Relaxed crystal structures

Cd4MnSe5 (I-4), relaxed in r2SCAN+rVV10:
{"group": "I-4", "cell": {"a": 9.562, "c": 6.049}, "sites": [["Cd", "8g", 0.1006, 0.2978, 0.5008], ["Mn", "2a", 0, 0, 0], ["Se", "2c", 0, 0.5, 0.25], ["Se", "8g", 0.0961, 0.8062, 0.7599]]}

Mn3SeS2 (P-62m), relaxed in r2SCAN+rVV10:
{"group": "P-62m", "cell": {"a": 6.336, "c": 6.094}, "sites": [["Mn", "6i", 0.3225, 0, 0.2436], ["S", "3f", 0.6666, 0, 0], ["S", "1b", 0, 0, 0.5], ["Se", "2d", "1/3", "2/3", 0.5]]}

CdMn2OSe2 (I-4m2), relaxed in r2SCAN+rVV10:
{"group": "I-4m2", "cell": {"a": 4.001, "c": 15.099}, "sites": [["Cd", "2c", 0, 0.5, 0.25], ["Mn", "4f", 0, 0.5, 0.9675], ["Se", "4e", 0, 0, 0.1381], ["O", "2b", 0, 0, 0.5]]}

Mn2SeS (R-3m), relaxed in HSE06:
{"group": "R-3m", "cell": {"a": 3.773, "c": 18.423}, "sites": [["Mn", "6c", 0, 0, 0.254], ["S", "3a", 0, 0, 0], ["Se", "3b", 0, 0, 0.5]]}

Mn2SeS (I-42d), relaxed in HSE06:
{"group": "I-42d", "cell": {"a": 5.745, "c": 11.572}, "sites": [["S", "4a", 0, 0, 0], ["Se", "4b", 0, 0, 0.5], ["Mn", "8d", 0.232, 0.25, 0.125]]}
